Relaxed surfaces of AlTlF6 (R-3)

Miller indices refer to the conventional cell with roughly a = 5.2 Å, c = 13.8 Å. A slab's termination, or an adsorbate's site, needn't be the most stable one. Unless it was free, the lattice is the bulk crystal's, which may come from another functional.

A (01-12) slab (3 Al, 18 F and 3 Tl atoms), relaxed in r2SCAN+rVV10:
24
Lattice="4.9589 0 0 0 5.4186 0 0 0 24.9435" pbc="T T F"
F 0.811 0.626 7.266
F 4.12 2.412 8.213
F 3.47 5.341 8.247
Al 0.012 0.852 8.735
Tl 2.479 3.603 8.9
F 1.429 1.839 9.405
F 0.72 4.693 9.413
F 4.239 1.088 10.405
F 3.293 3.81 10.895
F 1.755 0.173 11.908
F 1.031 3.13 11.873
Tl 0 1.321 12.472
Al 2.479 4.03 12.472
F 3.204 2.468 13.035
F 3.928 4.93 13.07
F 1.666 4.25 14.048
F 0.72 1.553 14.538
F 3.529 0.803 15.539
F 4.239 3.366 15.531
Tl 2.48 4.457 16.044
Al 4.946 1.789 16.208
F 0.839 0.23 16.731
F 1.489 2.719 16.697
F 4.147 2.016 17.677

A (2-1-16) slab (7 Al, 42 F and 7 Tl atoms), relaxed in r2SCAN+rVV10:
56
Lattice="7.3452 0 0 -3.3478 7.9097 0 0 0 25.3814" pbc="T T F"
F 4.676 5.785 7.017
F -0.641 3.559 7.13
F 2.339 3.771 7.068
F 0.807 1.566 7.352
Tl 4.54 3.969 7.774
Al 0.9 3.297 7.891
F 4.312 1.937 8.058
F 2.165 7.51 8.073
F 0.664 4.813 8.822
F -0.372 7.813 8.902
Tl 0.879 0.416 9.216
Al 4.685 0.493 9.261
F 1.52 2.602 9.374
F 6.297 1.302 9.678
F 4.376 6.314 9.71
F 5.366 4.015 9.794
F 1.559 7.115 10.547
F 3.979 1.551 10.565
F 3.049 4.447 10.643
Tl 0.99 5.073 10.977
Al 4.688 5.117 11.058
F -1.031 5.832 11.282
F 1.221 0.76 11.352
F 0.181 3.155 11.546
F 4.939 3.881 12.317
F 3.95 6.213 12.265
F 6.346 1.1 12.563
Al 0.65 1.829 12.691
Tl 4.322 1.829 12.691
F 2.298 2.559 12.818
F 1.347 5.356 13.116
F 0.357 7.687 13.064
F 1.118 0.504 13.835
F 0.078 2.899 14.029
F -1.018 5.736 14.099
Al 0.609 6.451 14.323
Tl 4.306 6.495 14.405
F 2.248 7.121 14.739
F 4.665 2.107 14.817
F 3.738 4.453 14.835
F -0.07 7.554 15.587
F 2.347 2.356 15.704
F 0.92 5.255 15.671
F -0.221 1.057 16.007
Al 3.959 3.165 16.12
Tl 0.42 3.242 16.166
F 5.668 3.756 16.48
F -2.712 6.756 16.559
F 4.332 1.722 17.324
F 3.131 4.059 17.308
Al 0.399 0.362 17.49
Tl 0.756 7.599 17.607
F 0.492 2.093 18.029
F 1.94 0.1 18.251
F 2.958 7.797 18.314
F 0.621 5.783 18.365

A (11-23) slab (10 Al, 60 F and 10 Tl atoms), relaxed in r2SCAN+rVV10 with the first 30 atoms held:
80
Lattice="5.4186 0 0 -0.8804 16.5678 0 0 0 25.6478" pbc="T T F"
F 0.219 4.413 11.341
F 2.488 12.697 11.341
F 4.715 1.504 11.565
F 0.876 7.334 11.595
F 1.565 9.788 11.565
F 3.145 15.618 11.595
Al 3.15 0.622 11.733
Al 0 8.905 11.733
F 2.273 2.193 11.87
F 3.853 8.023 11.9
F 4.542 10.477 11.87
F 0.704 16.307 11.9
F 2.931 5.114 12.124
F -0.219 13.398 12.124
Tl 0.44 2.848 12.824
Tl 2.709 11.132 12.824
F 3.368 0.582 13.524
F 0.219 8.866 13.524
F 4.715 5.957 13.748
F 1.565 14.241 13.748
F 4.026 3.502 13.778
F 0.876 11.786 13.778
Al 3.15 5.074 13.915
Al 0 13.358 13.915
F 1.584 4.192 14.083
F 2.273 6.646 14.052
F 3.853 12.476 14.083
F 4.542 14.93 14.052
F 0.662 1.282 14.307
F 2.931 9.566 14.307
F -0.789 15.883 6.292
F 4.747 10.039 6.793
F 1.282 1.628 7.223
Al 0.018 0.47 7.437
F 3.947 1.287 7.459
F 4.346 3.848 8.019
F 1.498 12.328 7.966
Tl -0.19 10.735 8.555
Tl 2.591 2.625 8.722
F 1.439 4.726 9.011
F 2.312 7.744 8.99
F -0.628 16.414 9.01
F 3.692 13.676 9.285
F 3.19 11.192 9.409
F 0.544 2.561 9.543
Al -0.209 4.245 9.583
F 4.58 5.887 9.61
Al 2.19 12.671 9.561
F 1.289 14.264 9.663
F 2.916 0.765 9.929
F -0.204 9.009 9.938
F 0.614 11.808 10.133
F 3.668 3.562 10.286
Tl 2.721 6.64 10.597
Tl -0.484 14.914 10.658
Tl 0.484 7.35 14.99
Tl 2.698 15.624 15.051
F 2.631 2.134 15.362
F 4.805 10.455 15.514
F 3.383 4.931 15.719
F 0.204 13.255 15.71
F 4.129 7.999 15.985
F 0.839 16.376 16.037
Al 1.089 1.451 16.065
F 0.336 3.135 16.105
Al 3.229 9.592 16.087
F 2.229 11.072 16.239
F 1.727 8.588 16.363
F 4.86 0.97 16.636
F 0.628 5.85 16.638
F 3.106 14.52 16.658
Tl 3.708 3.07 16.925
Tl 0.19 11.528 17.092
F 1.953 1.848 17.629
F 3.92 9.935 17.681
F 2.352 4.409 18.189
Al 0.863 5.225 18.211
F 5.018 4.068 18.425
F 0.672 12.224 18.855
F 0.789 6.381 19.356

A (0001) slab (6 Al, 36 F and 6 Tl atoms), relaxed in r2SCAN+rVV10:
48
Lattice="4.9589 0 0 0 8.589 0 0 0 28.2015" pbc="T T F"
F 3.385 3.249 8.096
F 1.767 8.4 8.19
F 3.97 6.608 8.365
F 0.954 2.886 8.576
F 1.24 5.926 8.553
F 4.448 0.452 8.714
Al 0.416 7.534 8.879
Tl 4.556 4.596 9.211
Tl 2.516 1.573 9.313
F 0.866 7.302 10.569
F 3.641 2.918 10.715
F 3.227 5.844 10.686
F 3.067 8.482 10.697
F 0.901 1.581 10.86
F 0.827 4.154 10.938
Al 2.47 7.128 11.699
Al 0.104 2.802 11.891
F 1.733 5.864 12.748
F 4.187 1.557 12.811
F 3.939 7.193 12.76
F 1.697 8.355 12.804
F 4.264 4.068 12.909
F 1.507 2.74 12.993
Tl 0 0 14.101
Tl 2.479 4.295 14.101
F 3.452 5.849 15.209
F 0.695 4.521 15.293
F 3.262 0.234 15.397
F 1.02 1.396 15.442
F 0.772 7.032 15.391
F 3.225 2.725 15.453
Al 4.855 5.787 16.311
Al 2.489 1.461 16.502
F 4.132 4.435 17.263
F 4.058 7.008 17.341
F 1.891 0.107 17.504
F 1.732 2.745 17.515
F 1.318 5.671 17.486
F 4.093 1.287 17.633
Tl 2.443 7.016 18.888
Tl 0.402 3.993 18.991
Al 4.543 1.055 19.322
F 0.511 8.137 19.488
F 3.719 2.663 19.648
F 4.005 5.703 19.626
F 0.988 1.981 19.836
F 3.192 0.189 20.011
F 1.574 5.34 20.105

A (01-12) slab (5 Al, 30 F and 5 Tl atoms), relaxed in r2SCAN+rVV10 with the first 14 atoms held:
40
Lattice="4.9589 0 0 0 5.4186 0 0 0 32.2357" pbc="T T F"
F 3.198 2.465 13.01
F 3.951 4.906 13.04
F 1.726 4.248 14.097
F 0.753 1.542 14.492
F 3.487 0.885 15.549
F 4.24 3.326 15.579
Al 0 1.761 16.118
Tl 2.479 4.47 16.118
F 0.719 0.195 16.657
F 1.472 2.637 16.686
F 4.206 1.979 17.743
F 3.232 4.692 18.138
F 1.761 1.057 19.225
F 1.008 4.034 19.195
F 0.818 0.643 7.252
F 4.11 2.419 8.19
F 3.473 5.342 8.217
Al 0.007 0.863 8.713
Tl 2.476 3.613 8.889
F 1.414 1.855 9.4
F 0.718 4.709 9.4
F 4.222 1.094 10.378
F 3.268 3.814 10.887
F 1.758 0.177 11.93
F 1.014 3.15 11.903
Tl 4.945 1.319 12.441
Al 2.479 4.032 12.486
Al 2.48 4.909 19.75
Tl 0.013 2.203 19.794
F 3.945 0.371 20.332
F 3.201 3.345 20.306
F 1.691 5.127 21.348
F 0.737 2.428 21.857
F 3.545 1.667 22.836
F 4.241 4.232 22.836
Tl 2.483 5.328 23.347
Al 4.952 2.659 23.522
F 0.849 1.103 24.046
F 1.486 3.598 24.018
F 4.141 2.879 24.984

A (2-1-16) slab (10 Al, 60 F and 10 Tl atoms), relaxed in r2SCAN+rVV10 with the first 32 atoms held:
80
Lattice="7.3452 0 0 -3.3478 7.9097 0 0 0 30.4404" pbc="T T F"
F 4.994 3.849 12.282
F 3.977 6.187 12.259
F 6.355 1.114 12.455
Al 0.65 1.829 12.691
Tl 4.322 1.829 12.691
F 2.29 2.545 12.926
F 1.319 5.381 13.122
F 0.302 7.719 13.099
F -0.02 2.941 13.945
F 0.997 0.603 13.969
F -0.991 5.777 14.142
Al 0.65 6.493 14.377
Tl 4.322 6.493 14.377
F 2.29 7.208 14.612
F 4.667 2.135 14.809
F 3.65 4.473 14.786
F -0.02 7.604 15.632
F 0.997 5.266 15.655
F 2.357 2.531 15.828
Tl 0.325 3.246 16.063
Al 3.997 3.246 16.063
F 5.637 3.962 16.299
F -0.347 1.226 16.472
F -2.678 6.798 16.495
F 4.344 2.02 17.341
F 3.328 4.358 17.318
F 2.357 7.194 17.514
Al 0 0 17.75
Tl 3.673 0 17.75
F 1.64 0.716 17.985
F 0.67 3.552 18.181
F -0.347 5.89 18.158
F 4.702 5.735 6.984
F -0.601 3.524 7.132
F 2.36 3.731 7.056
F 0.826 1.52 7.376
Tl 4.568 3.921 7.74
Al 0.935 3.251 7.9
F 4.343 1.89 8.042
F 2.161 7.45 8.089
F 0.696 4.754 8.846
F -0.332 7.77 8.938
Tl 0.942 0.399 9.264
Al 4.725 0.476 9.267
F 1.614 2.556 9.364
F 6.345 1.286 9.645
F 4.376 6.302 9.706
F 5.377 4.004 9.766
F 4.019 1.554 10.556
F 1.603 7.129 10.585
F 3.067 4.421 10.667
Tl 1.018 5.094 10.99
Al 4.708 5.095 11.037
F -1.02 5.825 11.261
F 1.289 0.727 11.42
F 0.264 3.135 11.495
F 4.383 6.604 18.946
F 6.706 1.102 19.021
F 5.666 3.914 19.179
Al -0.061 4.644 19.403
Tl 3.629 4.645 19.45
F 1.58 5.318 19.774
F 3.976 0.275 19.885
F 3.044 2.61 19.855
F 0.271 3.437 20.734
F -0.73 5.735 20.675
F 1.649 0.543 20.795
F 3.033 7.184 21.076
Tl -0.293 1.431 21.176
Al 3.269 1.354 21.173
F 4.979 1.969 21.503
F 3.951 4.985 21.595
F 2.486 2.289 22.351
F 0.304 7.849 22.398
Al 3.711 6.488 22.54
Tl 0.078 5.819 22.701
F 7.169 0.309 23.065
F -2.097 6.215 23.308
F 2.286 6.008 23.385
F -0.055 4.004 23.456
